Relaxed crystal structures

Ti3MnFe8Ga4 (P4mm), relaxed in r2SCAN:
{"group": "P4mm", "cell": {"a": 5.803, "c": 6.151}, "sites": [["Ti", "1a", 0, 0, 0], ["Ti", "2c", 0.5, 0, 0.4554], ["Mn", "1b", 0.5, 0.5, 0.9533], ["Fe", "4d", 0.2406, 0.2406, 0.7193], ["Fe", "4d", 0.2622, 0.2622, 0.2138], ["Ga", "1a", 0, 0, 0.4558], ["Ga", "1b", 0.5, 0.5, 0.4834], ["Ga", "2c", 0.5, 0, 0.9689]]}
